Relaxed surfaces of SnNb2O6 (C2/c)

Miller indices refer to the conventional cell with roughly a = 17.1 Å, b = 4.9 Å, c = 5.6 Å, beta = 90.8°. A slab's termination, or an adsorbate's site, needn't be the most stable one. Unless it was free, the lattice is the bulk crystal's, which may come from another functional.

A (100) slab (8 Nb, 24 O and 4 Sn atoms), relaxed in r2SCAN:
36
Lattice="4.8919 0 0 0 5.5863 0 0 0 31.943" pbc="T T F"
Sn 3.45 4.384 7.866
O 4.408 0.508 8.638
O 0.183 3.413 8.739
O 2.356 4.972 9.701
O 2.56 2.313 9.776
Nb 3.696 0.952 10.263
Nb 1.093 3.657 10.297
O 0.261 1.927 11.144
O 4.638 4.735 11.184
O 2.666 0.689 12.141
O 2.172 3.497 12.212
Nb 3.609 4.497 13.042
Nb 1.265 1.705 13.066
O 0.133 0.337 13.526
O 4.721 3.108 13.507
O 2.07 2.09 14.716
O 2.821 4.909 14.712
Sn 3.568 1.17 15.966
Sn 1.324 3.998 15.977
O 2.071 0.259 17.231
O 2.822 3.077 17.227
O 0.171 2.06 18.436
O 4.759 4.831 18.417
Nb 1.283 0.67 18.902
Nb 3.626 3.463 18.877
O 2.72 1.67 19.731
O 2.226 4.479 19.802
O 0.254 0.433 20.759
O 4.631 3.241 20.799
Nb 3.799 1.51 21.646
Nb 1.196 4.215 21.68
O 2.536 0.196 22.242
O 2.332 2.854 22.167
O 4.709 1.754 23.204
O 0.484 4.659 23.305
Sn 1.442 0.783 24.077

A (110) slab (12 Nb, 36 O and 6 Sn atoms), relaxed in r2SCAN:
54
Lattice="5.5863 0 0 -0.2093 8.9233 0 0 0 29.8716" pbc="T T F"
O 1.11 5.308 7.006
Nb 1.292 5.123 8.683
O 2.287 1.224 8.767
Sn 3.379 8.404 8.811
O 2.955 4.142 9.113
O 0.294 3.355 9.157
O 1.965 6.853 9.319
O 5.208 5.729 9.746
Nb 1.024 1.731 9.945
O 0.234 0.055 10.186
Nb 4.291 4.203 10.433
O 4.529 2.284 10.96
O 2.907 8.686 10.954
Sn 1.038 7.395 11.189
O 1.891 2.196 11.557
O 3.1 4.669 11.793
O 0.278 4.392 11.984
Nb 3.674 1.061 12.226
Nb 1.662 3.812 12.978
O 5.134 0.371 13.076
O 2.312 0.274 13.473
O 3.495 2.675 13.606
Sn 3.945 6.504 13.831
O 0.711 2.55 14.186
O 2.049 5.212 14.192
Nb 0.888 0.451 14.655
O 4.878 4.911 14.907
O 0.289 7.572 14.964
Nb 4.489 3.108 15.216
O 4.666 1.01 15.685
O 3.119 7.271 15.679
Sn 1.222 5.979 16.041
O 1.882 0.885 16.266
O 3.065 3.286 16.398
O 0.243 3.189 16.796
Nb 3.505 8.671 16.894
Nb 1.703 2.498 17.646
O 4.89 8.091 17.887
O 2.068 7.814 18.078
O 3.486 1.364 18.315
Sn 4.129 5.088 18.682
O 0.848 1.276 18.911
O 2.261 3.797 18.918
Nb 0.877 8.28 19.438
O 5.143 3.504 19.685
Nb 4.353 1.829 19.927
O -0.04 6.754 20.126
O 3.203 5.63 20.552
O 5.083 0.205 20.715
O 2.212 8.341 20.758
O 3.09 2.336 21.105
Sn 1.789 4.079 21.06
Nb 3.876 7.36 21.189
O 4.058 7.175 22.866

A (31-1) slab (16 Nb, 48 O and 8 Sn atoms), relaxed in r2SCAN:
72
Lattice="7.4254 0 0 2.4338 10.1298 0 0 0 26.981" pbc="T T F"
O 6.559 2.254 7.657
O 7.821 4.583 7.686
O 4.943 6.869 7.812
O 2.676 2.124 7.954
O 4.329 4.117 8.076
Nb 4.885 2.238 8.489
Nb 0.983 2.618 8.465
O 4.873 0.325 8.656
Sn 8.988 9.129 8.657
O 2.353 6.229 8.787
O 7.398 7.6 8.801
Sn 5.496 8.688 8.796
Nb 4.187 5.722 8.987
Nb 7.921 5.732 9.085
O 0.633 1.252 9.661
O 1.271 3.893 9.842
O 6.116 5.258 9.948
O 5.29 2.674 10.206
O 4.46 7.352 10.405
O 9.131 8.919 10.78
O 3.647 4.751 10.908
O 8.555 6.073 11.181
Nb 5.648 4.287 11.688
Sn 0.368 1.012 11.752
Nb 2.012 4.225 11.766
O 6.634 8.113 11.838
O 2.208 2.334 11.873
Sn 3.966 1.054 12.026
O 4.38 9.676 11.978
O 7.381 3.84 12.078
Nb 8.426 7.806 12.092
Nb 4.627 7.854 12.203
O 4.781 3.013 12.827
O 5.456 5.875 12.755
O 2.935 7.336 12.978
O 2.271 4.755 13.511
O 8.568 9.286 13.47
O 7.904 6.705 14.003
O 3.624 0.898 14.154
O 5.383 8.166 14.226
Nb 6.212 6.186 14.778
O 1.024 0.071 14.903
Nb 2.413 6.235 14.889
Sn 4.44 2.857 14.955
O 6.459 4.365 15.003
O 6.197 1.577 15.108
O 4.205 5.927 15.143
Sn 8.037 2.899 15.229
Nb 8.827 9.816 15.215
Nb 5.191 9.754 15.293
O 2.284 7.968 15.8
O 7.192 9.29 16.073
O 1.708 5.122 16.201
O 6.379 6.689 16.576
O 3.116 1.237 16.775
O 4.723 8.783 17.033
O 7.134 0.018 17.139
O 7.772 2.659 17.32
Nb 2.918 8.309 17.896
Nb 6.652 8.318 17.994
Sn 5.343 5.353 18.185
O 3.441 6.44 18.18
O 8.486 7.812 18.194
O 3.532 3.586 18.325
Sn 1.851 4.911 18.324
Nb 7.422 1.293 18.516
Nb 3.52 1.673 18.492
O 6.511 9.924 18.905
O 5.729 1.787 19.027
O 5.896 7.172 19.169
O 1.846 1.657 19.324
O 3.018 9.458 19.295

A (001) slab (8 Nb, 24 O and 4 Sn atoms), relaxed in r2SCAN:
36
Lattice="4.8919 0 0 2.4459 8.5841 0 0 0 25.1306" pbc="T T F"
O 3.084 6.849 7.228
O 2.345 2.589 7.304
O 4.85 4.091 7.658
Sn 6.574 8.297 8.138
Nb 3.742 5.488 8.252
Nb 1.296 2.947 8.607
O 0.486 1.224 9.034
O 2.184 4.835 9.089
O 4.82 6.447 9.373
O 2.59 2.533 10.171
O 2.147 7.406 10.151
O 5.053 4.038 10.549
Nb 6.151 5.805 10.813
Sn 1.142 0.235 11.023
Nb 3.695 3.073 11.545
O 2.704 5.006 11.793
O 4.556 1.477 11.952
O 5.075 6.369 12.178
O 2.263 2.624 12.952
O 2.781 7.515 13.179
O 4.634 3.986 13.337
Nb 3.643 5.92 13.586
Sn 3.75 0.174 14.108
Nb 1.186 3.188 14.317
O 2.285 4.955 14.581
O 5.191 1.586 14.979
O 4.747 6.46 14.959
O 2.518 2.545 15.758
O 5.154 4.157 16.042
O 6.852 7.769 16.097
Nb 6.042 6.046 16.524
Nb 3.596 3.505 16.879
Sn 0.764 0.696 16.992
O 2.488 4.902 17.473
O 4.993 6.404 17.826
O 4.253 2.144 17.903

A (111) slab (12 Nb, 36 O and 6 Sn atoms), relaxed in r2SCAN:
54
Lattice="7.4254 0 0 1.4539 8.8065 0 0 0 25.7586" pbc="T T F"
O 7.453 5.796 7.211
Sn 5.326 8.362 7.537
O 1.21 3.305 8.167
O 2.311 0.606 8.422
O 2.544 5.497 8.633
Nb 7.938 5.025 8.662
O 5.106 6.63 8.799
O 6.058 3.982 9.008
O 3.773 2.997 9.166
Nb 4.198 5.003 9.19
O 4.938 0.419 9.252
Nb 1.906 2.052 9.473
O 7.366 1.604 9.675
Nb 5.628 2.147 9.733
O 7.756 6.468 10.06
O 1.287 3.81 10.767
Sn 6.115 7.526 10.782
O 4.199 5.17 11.037
Sn 2.165 7.413 11.056
O 2.374 1.351 11.19
O 5.381 2.459 11.56
O 7.914 8.605 11.853
Nb 0.967 4.281 12.548
O 6.548 4.728 12.465
O 1.763 5.983 12.593
Nb 4.63 4.308 12.737
O 0.405 2.151 12.87
O 3.008 3.349 12.888
Nb 6.209 1.192 13.022
Nb 2.446 1.219 13.211
O 3.104 8.324 13.165
O 4.291 0.772 13.294
O 4.379 5.701 13.905
O 5.458 3.042 14.198
O 1.04 4.149 14.569
O 6.64 0.33 14.721
Sn 2.703 6.894 14.702
O 2.126 1.69 14.991
Sn 6.178 6.78 14.977
O 4.537 7.839 15.698
Nb 5.211 3.353 16.025
O 3.473 3.896 16.083
Nb 1.508 3.448 16.285
O 5.901 5.081 16.506
Nb 6.641 0.497 16.569
O 7.066 2.503 16.592
O 4.781 1.518 16.75
O 7.187 7.676 16.96
O 0.869 0.003 17.125
Nb 2.901 0.475 17.096
O 1.103 4.894 17.336
O 2.203 2.195 17.591
Sn 6.967 5.945 18.221
O 4.84 8.511 18.547

A (201) slab (12 Nb, 36 O and 6 Sn atoms), relaxed in r2SCAN:
54
Lattice="4.8919 0 0 2.4459 10.3553 0 0 0 31.0854" pbc="T T F"
O 0.919 2.596 7.337
Nb 1.328 2.584 8.988
O 2.385 1.07 9.414
O 2.267 4.197 9.436
O 4.639 5.351 9.827
Sn 1.587 6.317 9.778
O 4.559 2.579 10.04
O 7.219 9.983 9.98
Nb 3.723 0.743 10.773
Nb 3.761 4.232 10.98
O 2.503 5.524 11.694
O 2.58 2.67 11.795
O 5.289 7.024 12.031
O 5.263 10.033 12.117
Sn 3.78 8.535 12.2
O 5.02 1.275 12.313
O 5.104 4.162 12.347
Nb 1.262 2.446 13.158
Nb 6.069 5.892 13.282
O 2.215 4.218 14.138
O 2.304 7.053 14.158
O 4.478 8.595 14.317
Sn 6.012 10.156 14.3
O 2.101 1.347 14.418
O 4.749 2.884 14.617
O 4.635 5.74 14.602
Nb 3.644 4.067 15.449
Nb 3.694 7.463 15.637
O 2.703 5.79 16.483
O 2.589 8.646 16.468
O 5.237 10.184 16.668
Sn 1.326 1.374 16.785
O 2.86 2.935 16.769
O 5.034 4.477 16.927
O 5.123 7.313 16.948
Nb 6.161 5.638 17.803
Nb 6.076 9.085 17.927
O 2.234 7.368 18.739
O 7.209 10.255 18.772
Sn 3.558 2.995 18.885
O 2.075 1.497 18.969
O 2.049 4.506 19.054
O 4.758 8.86 19.291
O 4.835 6.007 19.391
Nb 3.577 7.298 20.105
Nb 1.169 0.432 20.313
O 2.779 8.952 21.046
O 5.011 1.547 21.105
Sn 5.751 5.213 21.308
O 2.699 6.179 21.258
O 5.071 7.333 21.649
O 2.507 0.105 21.671
Nb 6.009 8.946 22.098
O 6.419 8.934 23.748

A (112) slab (20 Nb, 60 O and 10 Sn atoms), relaxed in r2SCAN:
90
Lattice="8.9257 0 0 -2.5501 10.9739 0 0 0 28.941" pbc="T T F"
O 5.662 1.356 7.169
O 3.438 0.083 8.619
O 3.59 2.765 8.57
O 0.494 3.735 8.611
Nb 5.038 1.341 8.744
Sn 6.562 7.7 9.099
O -1.521 9.606 9.271
Nb 1.953 3.002 9.421
O 3.265 10.45 9.409
O 6.55 2.193 9.794
Sn 7.624 4.038 9.842
O 4.61 5.497 9.781
O 1.358 1.326 9.882
Nb -0.199 10.586 10.03
O 4.875 8.281 10.287
O 1.074 8.956 10.391
Nb 3.125 8.987 10.453
O 2.277 4.152 10.891
O 3.981 1.089 10.997
O 2.447 6.998 10.993
O -1.307 7.575 11.054
Sn 7.797 1.056 11.318
Nb 3.844 5.437 11.327
O -0.221 3.042 11.471
Nb 0.53 7.332 11.601
O 4.617 3.724 12.023
O 0.297 5.578 11.993
O -0.758 10.619 11.996
O 3.26 9.589 12.201
O 5.102 6.339 12.477
Sn 5.985 8.234 12.47
Nb 4.43 1.938 12.56
O 6.245 1.517 12.788
Nb 1.141 3.828 12.782
O 2.276 2.239 12.951
O 0.755 8.207 13.234
O 2.506 5.104 13.384
O 3.859 0.093 13.651
O -0.098 0.877 13.679
Nb 1.677 0.339 13.754
Sn 6.274 4.916 13.929
O 7.216 6.985 14.009
Nb 2.478 9.581 13.978
O 0.192 3.798 14.323
O 3.132 7.767 14.329
O 4.45 2.603 14.618
O -1.04 9.609 14.612
O 3.802 10.39 14.932
Sn 7.294 1.485 15.012
Nb -0.386 7.794 14.963
Nb 2.965 6.063 15.187
O 4.74 5.525 15.262
O 0.783 6.308 15.29
O 2.136 1.297 15.557
O 1.337 9.169 15.707
O 2.366 4.162 15.99
Nb 3.501 2.574 16.159
O 7.323 4.885 16.153
Nb 0.212 4.463 16.381
O 8.466 0.063 16.464
Sn 5.032 9.141 16.471
O -1.168 7.786 16.74
O 4.345 0.824 16.948
O 0.025 2.677 16.918
O 2.85 6.757 16.945
Nb 1.562 10.043 17.34
O 4.863 3.36 17.47
Nb 0.798 0.965 17.614
Sn 5.77 5.345 17.623
O 0.661 5.312 17.944
O 3.399 9.801 17.887
O -0.355 10.378 17.948
O 2.365 2.25 18.05
Nb -1.033 8.389 18.488
O 1.018 8.419 18.55
O 6.143 9.094 18.654
Nb 2.291 6.789 18.911
Sn 5.944 2.364 19.099
O 7.018 4.208 19.147
O 3.284 5.075 19.059
O 0.032 0.905 19.16
Nb 2.689 3.399 19.52
O -1.173 6.925 19.532
O 3.613 7.769 19.67
Sn 4.456 9.675 19.842
Nb -0.395 5.061 20.197
O 4.148 2.666 20.33
O 1.204 6.318 20.322
O 1.052 3.636 20.371
O -1.02 5.046 21.772

A (11-2) slab (20 Nb, 60 O and 10 Sn atoms), relaxed in r2SCAN:
90
Lattice="8.9257 0 0 2.8121 10.9097 0 0 0 27.6421" pbc="T T F"
O 7.502 9.154 7.229
O 4.229 9.766 7.517
O 4.978 6.906 7.606
Nb 5.643 8.623 7.624
O 2.796 5.301 8.257
Sn 1.231 3.914 8.42
O 4.632 3.338 8.828
Nb 4.56 5.217 8.817
O 10.105 9.842 8.919
O 4.838 0.535 8.981
O 6.617 5.552 9.015
Nb 8.292 9.59 8.967
Sn 3.133 10.754 9.156
O 6.169 9.034 9.314
O 8.453 7.705 9.509
O 7.408 2.582 9.775
Nb 3.949 1.854 10.042
O 9.231 4.964 10.014
O 2.3 2.945 10.06
Nb 7.769 6.14 10.305
O 4.292 5.677 10.566
O 3.885 9.257 10.635
O 2.927 0.373 10.791
Sn 2.445 7.635 10.984
O 7.889 9.747 11.172
O 6.233 7.415 11.31
Nb 5.73 9.361 11.325
O 5.007 2.347 11.483
Nb 7.147 2.775 11.462
O 6.698 4.754 11.595
Sn 1.675 4.136 11.845
O 7.103 0.773 11.918
O 8.956 2.825 12.148
O 8.678 6.556 12.187
O 10.426 8.939 12.419
Nb 5.221 5.93 12.47
O 3.729 7.181 12.679
Nb 9.094 10.205 12.662
O 2.604 2.382 13.039
O 5.627 9.594 13.127
Sn 0.893 1.048 13.215
O 4.421 4.406 13.164
O 4.782 0.504 13.663
Nb 4.391 2.435 13.692
O 6.478 2.822 13.739
O 6.338 6.476 13.903
Nb 8.425 6.862 13.95
O 8.035 8.794 13.98
Sn 2.997 8.249 14.427
O 8.396 4.891 14.478
O 10.001 10.614 14.515
O 10.212 6.916 14.603
O 9.087 2.117 14.963
Nb 6.535 10.003 14.98
O 2.39 0.358 15.223
Nb 7.595 3.368 15.172
O 4.139 2.742 15.455
O 3.86 6.473 15.494
O 5.713 8.525 15.725
Sn 2.215 5.162 15.797
O 6.118 4.544 16.047
Nb 5.67 6.523 16.18
O 7.81 6.951 16.16
O 6.584 1.883 16.332
Nb 9.899 10.847 16.317
O 7.739 10.461 16.471
Sn 1.445 1.663 16.658
O 9.889 8.925 16.851
O 8.931 0.041 17.007
O 8.524 3.621 17.076
Nb 5.048 3.157 17.337
O 3.585 4.334 17.628
O 10.516 6.353 17.582
Nb 8.867 7.444 17.6
O 5.408 6.716 17.867
O 4.364 1.593 18.133
O 6.648 0.264 18.328
Sn 3.57 9.454 18.486
O 6.199 3.746 18.628
O 7.978 8.763 18.662
O 5.523 10.366 18.723
Nb 7.337 10.618 18.675
Nb 8.256 4.08 18.825
O 8.184 5.959 18.814
Sn 2.66 5.384 19.223
O 1.095 3.997 19.385
Nb 7.174 0.675 20.018
O 7.839 2.392 20.036
O 11.4 10.441 20.125
O 5.315 0.144 20.413
